Relaxed structures: I4/mmm In(101) on P63/mmc MnBi(10-10)

8 cells of In(101) on 3 of MnBi(10-10), with [10-1] along [0001]; the film is strained by +4.1% and −2.9% in the plane and −0.4% along its normal. The learned potential PET-MAD placed the film on the substrate, for up to three pairs of terminations. DFT then relaxed up to 6 Å on each side of the interface, with the rest of the substrate held and the rest of the film rigid, and the same atoms of each slab alone.

The strained slab of I4/mmm In(101) alone (In40), relaxed in r2SCAN+rVV10:
40
Lattice="0 5.9977 0 -12.84 0 0 0 0 24" pbc="T T F"
In -10.665 0.934 6.754
In -7.454 0.932 6.756
In -4.246 0.931 6.755
In -1.036 0.924 6.755
In -12.261 3.929 6.756
In -9.051 3.931 6.755
In -5.84 3.933 6.757
In -2.631 3.924 6.752
In -12.288 2.195 9.45
In -9.078 2.196 9.451
In -5.868 2.2 9.452
In -2.657 2.197 9.45
In -10.667 5.195 9.45
In -7.456 5.197 9.452
In -4.245 5.197 9.451
In -1.037 5.194 9.452
In -12.276 0.408 12.008
In -9.066 0.408 12.008
In -5.856 0.408 12.008
In -2.646 0.408 12.008
In -10.671 3.407 12.008
In -7.461 3.407 12.008
In -4.251 3.407 12.008
In -1.041 3.407 12.008
In -10.673 1.574 14.613
In -7.463 1.574 14.613
In -4.253 1.574 14.613
In -1.043 1.574 14.613
In -12.278 4.573 14.613
In -9.068 4.573 14.613
In -5.858 4.573 14.613
In -2.648 4.573 14.613
In -12.277 2.804 17.292
In -9.067 2.804 17.292
In -5.857 2.804 17.292
In -2.647 2.804 17.292
In -10.672 5.803 17.292
In -7.462 5.803 17.292
In -4.252 5.803 17.292
In -1.042 5.803 17.292
